Relaxed crystal structures

Ni2Pd4As3 (Amm2), relaxed in r2SCAN:
{"group": "Amm2", "cell": {"a": 3.748, "b": 10.599, "c": 6.535}, "sites": [["Ni", "4d", 0, 0.1264, 0], ["Pd", "2a", 0, 0, 0.3835], ["Pd", "2b", 0.5, 0, 0.7273], ["Pd", "4e", 0.5, 0.2064, 0.3299], ["As", "2b", 0.5, 0, 0.1111], ["As", "4d", 0, 0.1718, 0.6436]]}

NiPdGe2 (Pmn21), relaxed in r2SCAN:
{"group": "Pmn2_1", "cell": {"a": 3.494, "b": 5.586, "c": 6.067}, "sites": [["Ni", "2a", 0, 0.7509, 0.19], ["Pd", "2a", 0, 0.2589, 0.3068], ["Ge", "2a", 0, 0.9446, 0.5772], ["Ge", "2a", 0, 0.4273, 0.9121]]}

FeNiAs2 (Pmma), relaxed in r2SCAN:
{"group": "Pmma", "cell": {"a": 5.006, "b": 3.648, "c": 6.332}, "sites": [["Fe", "2a", 0, 0, 0], ["Ni", "2d", 0, 0.5, 0.5], ["As", "2e", 0.25, 0, 0.3389], ["As", "2f", 0.25, 0.5, 0.8291]]}

FeNiAs2 (Pmc21), no spin, relaxed in r2SCAN:
{"group": "Pmc2_1", "cell": {"a": 3.472, "b": 5.886, "c": 5.252}, "sites": [["Fe", "2a", 0, 0.9512, 0.005], ["Ni", "2b", 0.5, 0.5502, 1.008], ["As", "2a", 0, 0.3284, 0.2035], ["As", "2b", 0.5, 0.156, 0.805]]}

Ni4Zn3As (Im-3m), relaxed in r2SCAN:
{"group": "Im-3m", "cell": {"a": 5.734}, "sites": [["As", "2a", 0, 0, 0], ["Zn", "6b", 0, 0.5, 0.5], ["Ni", "8c", 0.25, 0.25, 0.25]]}

Fe6NiPd (R-3m), relaxed in r2SCAN:
{"group": "R-3m", "cell": {"a": 4.105, "c": 20.151}, "sites": [["Ni", "3a", 0, 0, 0], ["Pd", "3b", 0, 0, 0.5], ["Fe", "6c", 0, 0, 0.1215], ["Fe", "6c", 0, 0, 0.2511], ["Fe", "6c", 0, 0, 0.3722]]}
